Relaxed structures: Fm-3m SrF2(110) on I41/amd CaCrO4(101)

3 cells of SrF2(110) on 2 of CaCrO4(101), with [1-1-2] along [010]; the film is strained by +2.1% and −4.5% in the plane and +1.3% along its normal. The learned potential PET-MAD placed the film on the substrate, for up to three pairs of terminations. DFT then relaxed up to 6 Å on each side of the interface, with the rest of the substrate held and the rest of the film rigid, and the same atoms of each slab alone.

The interface (16 Ca, 16 Cr, 54 F, 64 O and 27 Sr atoms), relaxed in r2SCAN+rVV10:
177
Lattice="-4.3511 5.7582 0 -7.6205 -5.7582 0 0 0 50.4" pbc="T T F"
O -8.465 -3.543 7.332
O -10.089 -1.422 7.326
O -4.103 -1.422 7.326
O -6.831 2.215 7.332
Ca -6.788 -5.125 7.357
Ca -5.153 0.633 7.357
O -7.006 -0.758 7.848
O -1.021 -0.758 7.848
O -9.422 1.915 7.995
O -3.437 1.915 7.995
Cr -9.739 -2.834 8.063
Cr -3.754 -2.834 8.063
Cr -6.796 -0.61 9.443
Cr -0.81 -0.61 9.443
O -7.109 -5.372 9.577
O -5.474 0.386 9.577
O -9.481 -2.631 9.675
O -3.495 -2.631 9.675
O -6.542 -2.061 10.161
O -8.116 0.032 10.169
O -2.13 0.032 10.169
O -4.907 3.697 10.161
Ca -5.394 -4.075 10.55
Ca -3.759 1.683 10.55
Ca -8.446 -1.857 11.726
Ca -2.46 -1.857 11.726
O -7.329 -3.897 12.157
O -10.102 -0.228 12.157
O -4.116 -0.228 12.157
O -5.695 1.861 12.157
O -4.336 -3.277 12.481
O -2.702 2.482 12.481
O -6.75 -0.577 12.825
O -0.764 -0.577 12.825
Cr -7.067 -5.34 12.92
Cr -5.433 0.418 12.92
Cr -4.075 -3.079 14.102
Cr -2.44 2.679 14.102
O -8.743 -2.084 14.196
O -2.758 -2.084 14.196
O -6.806 -5.142 14.54
O -5.171 0.616 14.54
O -5.392 -2.433 14.864
O -8.164 1.236 14.864
O -2.178 1.236 14.864
O -3.757 3.325 14.864
Ca -7.067 -0.817 15.283
Ca -1.082 -0.817 15.283
Ca -5.709 -4.314 16.465
Ca -4.075 1.444 16.465
O -7.385 -2.699 16.884
O -8.964 -0.609 16.884
O -2.978 -0.609 16.884
O -5.75 3.06 16.884
O -7.606 -5.747 17.209
O -5.971 0.011 17.209
O -4.033 -3.048 17.552
Cr -8.702 -2.053 17.647
Cr -2.716 -2.053 17.647
O -2.399 2.711 17.552
Cr -7.344 -5.549 18.829
Cr -5.709 0.209 18.829
O -6.027 -4.554 18.924
O -4.392 1.204 18.924
O -8.44 -1.855 19.268
O -2.455 -1.855 19.268
O -5.447 -1.234 19.592
O -7.026 0.855 19.592
O -1.04 0.855 19.592
O -3.813 4.524 19.592
Ca -4.403 -3.307 20.001
Ca -2.676 2.488 20.041
Ca -5.673 4.678 21.149
Ca -7.356 -0.954 21.243
O -2.961 0.57 21.576
O -6.3 -3.041 21.654
O -4.492 2.664 21.694
O -9.072 0.652 21.809
O -7.456 3.057 21.787
O -9.227 -2.29 22.01
O -7.371 -5.479 22.238
O -5.554 0.229 22.271
Cr -4.235 1.202 22.386
Cr -6.093 -4.464 22.455
Cr -7.307 3.302 23.391
O -6.101 4.415 23.528
Cr -9.019 -2.144 23.634
O -7.656 -1.231 23.861
O -4.301 -1.832 24.026
O -3.926 1.314 23.994
O -6.028 -4.259 24.076
O -6.92 1.946 24.238
O -8.784 -3.612 24.287
O -10.362 -1.516 24.35
Ca -0.241 -0.097 24.605
Ca -5.728 -0.088 24.667
Sr -3.12 2.536 26.341
F -5.126 4.077 26.302
F -5.061 -1.463 26.486
F -0.967 0.956 26.51
F -5.288 1.211 26.506
Sr -6.792 -3.147 26.579
Sr -7.252 2.737 26.632
F -8.802 -1.873 26.737
F -9.111 1.317 26.737
F -3.032 1.218 28.478
F -3.36 3.999 28.525
F -6.715 -4.548 28.626
F -6.886 -1.71 28.635
F -2.985 -1.658 28.597
Sr -8.996 -0.281 28.558
Sr -0.981 -0.282 28.598
Sr -5.026 -0.181 28.62
F -7.046 1.264 28.625
F -1.157 1.149 30.64
Sr -3.176 2.632 30.621
Sr -6.815 -3.13 30.662
F -8.866 -1.667 30.651
F -4.866 -1.646 30.663
F -9.125 1.159 30.658
F -5.124 1.186 30.666
Sr -7.195 2.635 30.681
F -5.233 4.084 30.655
F -6.69 -4.539 32.716
F -6.947 -1.714 32.716
F -2.956 -1.714 32.716
Sr -8.994 -0.247 32.716
Sr -5.003 -0.247 32.716
Sr -1.013 -0.247 32.716
F -7.05 1.219 32.716
F -3.06 1.219 32.716
F -3.317 4.045 32.716
Sr -6.818 -3.126 34.785
F -8.865 -1.66 34.785
F -4.875 -1.66 34.785
F -9.122 1.166 34.785
F -5.132 1.166 34.785
F -1.141 1.166 34.785
Sr -7.179 2.632 34.785
Sr -3.188 2.632 34.785
F -5.235 4.098 34.785
F -6.69 -4.539 36.854
F -6.947 -1.714 36.854
F -2.956 -1.714 36.854
Sr -8.994 -0.247 36.854
Sr -5.003 -0.247 36.854
Sr -1.013 -0.247 36.854
F -7.05 1.219 36.854
F -3.06 1.219 36.854
F -3.317 4.045 36.854
Sr -6.819 -3.126 38.901
F -8.863 -1.657 38.933
F -4.872 -1.657 38.933
F -9.124 1.16 38.934
F -5.133 1.16 38.934
F -1.143 1.16 38.934
Sr -7.18 2.632 38.901
Sr -3.189 2.632 38.901
F -5.233 4.101 38.933
F -6.691 -4.54 40.964
F -6.942 -1.712 40.962
F -2.952 -1.712 40.962
F -7.052 1.218 40.964
F -3.061 1.218 40.964
F -3.312 4.046 40.962
Sr -8.994 -0.247 41.051
Sr -5.004 -0.247 41.051
Sr -1.013 -0.247 41.051
Sr -6.818 -3.126 42.909
Sr -7.179 2.632 42.909
Sr -3.188 2.632 42.909
F -8.836 -1.747 43.042
F -4.845 -1.747 43.042
F -9.149 1.252 43.05
F -5.159 1.252 43.05
F -1.168 1.252 43.05
F -5.206 4.011 43.042

The strained slab of Fm-3m SrF2(110) alone (54 F and 27 Sr atoms), relaxed in r2SCAN+rVV10:
81
Lattice="-4.3511 5.7582 0 -7.6205 -5.7582 0 0 0 30.24" pbc="T T F"
F -8.836 -1.746 6.864
F -4.846 -1.746 6.862
F -9.15 1.251 6.856
F -5.159 1.252 6.858
F -1.17 1.254 6.855
F -5.207 4.011 6.861
Sr -6.818 -3.125 6.998
Sr -7.18 2.633 6.998
Sr -3.189 2.633 6.998
Sr -8.995 -0.246 8.849
Sr -1.014 -0.246 8.849
F -6.693 -4.54 8.94
F -6.943 -1.71 8.941
F -2.953 -1.71 8.942
Sr -5.005 -0.245 8.851
F -7.054 1.218 8.941
F -3.062 1.218 8.941
F -3.313 4.048 8.942
Sr -6.82 -3.127 11.005
F -8.863 -1.657 10.974
F -4.873 -1.658 10.975
F -9.125 1.161 10.974
F -5.134 1.161 10.973
F -1.144 1.161 10.974
Sr -7.181 2.632 11.005
Sr -3.19 2.632 11.006
F -5.233 4.1 10.974
F -6.69 -4.539 13.052
F -6.948 -1.713 13.052
F -2.957 -1.713 13.052
Sr -8.995 -0.247 13.052
Sr -5.004 -0.247 13.052
Sr -1.014 -0.247 13.052
F -7.051 1.219 13.052
F -3.061 1.219 13.052
F -3.318 4.045 13.052
Sr -6.819 -3.126 15.121
F -8.866 -1.66 15.121
F -4.875 -1.66 15.121
F -9.123 1.166 15.121
F -5.133 1.166 15.121
F -1.142 1.166 15.121
Sr -7.18 2.632 15.121
Sr -3.189 2.632 15.121
F -5.236 4.098 15.121
F -6.69 -4.539 17.189
F -6.948 -1.713 17.189
F -2.957 -1.713 17.189
Sr -8.995 -0.247 17.189
Sr -5.004 -0.247 17.189
Sr -1.014 -0.247 17.189
F -7.051 1.219 17.189
F -3.061 1.219 17.189
F -3.318 4.045 17.189
Sr -6.82 -3.126 19.237
Sr -7.181 2.632 19.237
Sr -3.19 2.632 19.237
F -8.864 -1.657 19.269
F -4.873 -1.657 19.269
F -9.124 1.16 19.27
F -5.134 1.16 19.27
F -1.143 1.16 19.27
F -5.234 4.101 19.269
F -6.692 -4.54 21.3
F -6.943 -1.712 21.298
F -2.953 -1.712 21.298
F -7.053 1.218 21.3
F -3.062 1.218 21.3
F -3.313 4.046 21.298
Sr -8.995 -0.247 21.387
Sr -5.005 -0.247 21.387
Sr -1.014 -0.247 21.387
Sr -6.819 -3.126 23.245
Sr -7.18 2.632 23.245
Sr -3.189 2.632 23.245
F -8.837 -1.747 23.378
F -4.846 -1.747 23.378
F -9.15 1.252 23.385
F -5.16 1.252 23.385
F -1.169 1.252 23.385
F -5.207 4.011 23.378

The interface (16 Ca, 16 Cr, 54 F, 64 O and 27 Sr atoms), relaxed in r2SCAN+rVV10:
177
Lattice="-4.3511 5.7582 0 -7.6205 -5.7582 0 0 0 53.76" pbc="T T F"
O -7.112 -0.846 7.019
O -1.126 -0.846 7.019
Cr -6.838 -0.643 8.552
Cr -0.852 -0.643 8.552
O -7.182 -5.421 8.745
O -5.548 0.337 8.745
O -6.584 -2.123 9.319
O -8.195 -0.001 9.322
O -2.209 -0.001 9.322
O -4.95 3.635 9.319
Ca -9.92 1.549 9.726
Ca -3.934 1.549 9.726
Ca -8.356 -1.79 10.946
Ca -2.37 -1.79 10.946
O -7.362 -3.927 11.347
O -10.138 -0.254 11.349
O -4.152 -0.254 11.349
O -5.727 1.831 11.347
O -4.326 -3.268 11.615
O -2.691 2.49 11.615
O -6.759 -0.587 12.028
O -5.124 5.171 12.028
Cr -11.439 0.401 12.092
Cr -5.453 0.401 12.092
Cr -4.09 -3.091 13.238
Cr -2.456 2.668 13.238
O -8.774 -2.105 13.355
O -2.788 -2.105 13.355
O -6.806 -5.142 13.682
O -5.171 0.616 13.682
O -5.392 -2.433 14.006
O -8.164 1.236 14.006
O -2.178 1.236 14.006
O -3.757 3.325 14.006
Ca -7.067 -0.817 14.425
Ca -1.082 -0.817 14.425
Ca -5.709 -4.314 15.607
Ca -4.075 1.444 15.607
O -7.385 -2.699 16.026
O -8.964 -0.609 16.026
O -2.978 -0.609 16.026
O -5.75 3.06 16.026
O -7.606 -5.747 16.35
O -5.971 0.011 16.35
O -4.033 -3.048 16.694
O -2.399 2.711 16.694
Cr -8.702 -2.053 16.789
Cr -2.716 -2.053 16.789
Cr -7.344 -5.549 17.971
Cr -5.709 0.209 17.971
O -6.027 -4.554 18.065
O -4.392 1.204 18.065
O -8.44 -1.855 18.409
O -2.455 -1.855 18.409
O -5.447 -1.234 18.733
O -7.026 0.855 18.733
O -1.04 0.855 18.733
O -3.813 4.524 18.733
Ca -4.351 -3.288 19.152
Ca -2.716 2.47 19.152
Ca -7.344 -1.026 20.334
Ca -1.358 -1.026 20.334
O -6.248 -3.08 20.753
O -9.02 0.589 20.753
O -3.034 0.589 20.753
O -4.613 2.679 20.753
O -9.241 -2.459 21.077
O -3.255 -2.459 21.077
O -7.277 -5.489 21.402
O -5.632 0.26 21.406
Cr -5.969 -4.51 21.522
Cr -4.332 1.25 21.524
Cr -8.97 -2.226 22.668
O -7.67 -1.229 22.718
Cr -7.315 3.498 22.668
O -6.002 4.479 22.726
O -10.079 1.428 23.143
O -4.09 1.439 23.145
O -8.682 -3.639 23.437
O -10.274 -1.572 23.415
O -4.26 -1.603 23.418
O -7.047 2.061 23.404
Ca -6.035 -0.068 23.801
Ca -0.088 -0.023 23.808
Ca -8.814 2.337 25.059
Ca -2.856 2.432 25.088
O -6.237 -1.906 25.362
O -7.754 0.269 25.441
O -1.894 0.31 25.377
O -4.564 4.016 25.489
O -2.869 -2.16 25.994
O -8.862 -2.135 26.109
Cr -7.517 -1.213 26.207
Cr -1.62 -1.134 26.2
O -7.101 -0.992 27.711
O -1.417 -0.851 27.736
F -8.383 -2.283 30.222
F -4.364 -2.276 30.154
F -8.436 0.514 30.175
F -4.412 0.501 30.154
F -0.401 0.51 30.23
F -4.702 3.464 30.195
Sr -6.399 -0.888 30.306
Sr -2.379 -0.889 30.305
Sr -10.38 -0.89 30.37
Sr -8.204 -3.766 32.204
Sr -8.564 2.002 32.175
Sr -4.574 1.979 32.18
F -6.26 -2.3 32.266
F -10.496 0.532 32.299
F -6.522 0.529 32.261
F -2.526 0.524 32.267
F -2.64 3.45 32.301
F -6.619 3.455 32.262
F -8.331 -2.353 34.312
F -4.345 -2.356 34.301
Sr -10.38 -0.887 34.345
Sr -6.39 -0.884 34.33
Sr -2.4 -0.891 34.33
F -8.431 0.585 34.304
F -4.445 0.581 34.303
F -0.457 0.58 34.312
F -4.709 3.4 34.304
Sr -8.205 -3.766 36.375
F -6.261 -2.3 36.375
F -10.509 0.526 36.375
F -6.518 0.526 36.375
F -2.528 0.526 36.375
Sr -8.565 1.992 36.375
Sr -4.575 1.992 36.375
F -6.622 3.458 36.375
F -2.631 3.458 36.375
F -8.333 -2.353 38.444
F -4.343 -2.353 38.444
Sr -10.38 -0.887 38.444
Sr -6.39 -0.887 38.444
Sr -2.399 -0.887 38.444
F -8.437 0.579 38.444
F -4.446 0.579 38.444
F -0.456 0.579 38.444
F -4.704 3.405 38.444
Sr -8.205 -3.766 40.512
F -6.261 -2.3 40.512
F -10.509 0.526 40.513
F -6.518 0.526 40.513
F -2.528 0.526 40.513
Sr -8.565 1.992 40.512
Sr -4.575 1.992 40.512
F -6.622 3.458 40.512
F -2.631 3.458 40.512
F -8.335 -2.359 42.593
F -4.344 -2.359 42.593
Sr -10.381 -0.887 42.56
Sr -6.391 -0.887 42.56
Sr -2.4 -0.887 42.56
F -8.434 0.582 42.592
F -4.444 0.582 42.592
F -0.453 0.582 42.592
F -4.705 3.399 42.593
F -6.263 -2.301 44.623
F -10.504 0.527 44.621
F -6.514 0.527 44.621
F -2.523 0.527 44.621
F -6.624 3.457 44.623
F -2.633 3.457 44.623
Sr -8.205 -3.766 44.71
Sr -8.566 1.992 44.71
Sr -4.576 1.993 44.71
Sr -10.38 -0.887 46.568
Sr -6.39 -0.887 46.568
Sr -2.399 -0.887 46.568
F -8.361 -2.267 46.708
F -4.37 -2.267 46.708
F -8.407 0.492 46.701
F -4.417 0.492 46.701
F -0.426 0.492 46.701
F -4.731 3.491 46.708
